Relaxed crystal structures

TiIn31P32 (P-43m), relaxed in r2SCAN+rVV10:
{"group": "P-43m", "cell": {"a": 11.758}, "sites": [["Ti", "1a", 0, 0, 0], ["In", "1b", 0.5, 0.5, 0.5], ["In", "3c", 0, 0.5, 0.5], ["In", "3d", 0.5, 0, 0], ["In", "12i", 0.2489, 0.2489, 0.0004], ["In", "12i", 0.2499, 0.2499, 0.5001], ["P", "4e", 0.1203, 0.1203, 0.1203], ["P", "4e", 0.625, 0.625, 0.625], ["P", "12i", 0.1249, 0.1249, 0.6251], ["P", "12i", 0.3745, 0.3745, 0.1248]]}

Pt3In2P2 (R-3m), relaxed in r2SCAN+rVV10:
{"group": "R-3m", "cell": {"a": 5.709, "c": 13.486}, "sites": [["Pt", "9d", 0.5, 0, 0.5], ["In", "3a", 0, 0, 0], ["In", "3b", 0, 0, 0.5], ["P", "6c", 0, 0, 0.2933]]}

In4AsP3 (I-42m), relaxed in r2SCANh:
{"group": "I-42m", "cell": {"a": 5.94, "c": 11.878}, "sites": [["As", "2a", 0, 0, 0], ["P", "2b", 0, 0, 0.5], ["P", "4d", 0, 0.5, 0.25], ["In", "8i", 0.2554, 0.2554, 0.127]]}

TlIn3P4 (I-42m), relaxed in r2SCAN+rVV10:
{"group": "I-42m", "cell": {"a": 5.916, "c": 11.833}, "sites": [["Tl", "2a", 0, 0, 0], ["In", "2b", 0, 0, 0.5], ["In", "4d", 0, 0.5, 0.25], ["P", "8i", 0.254, 0.254, 0.1267]]}
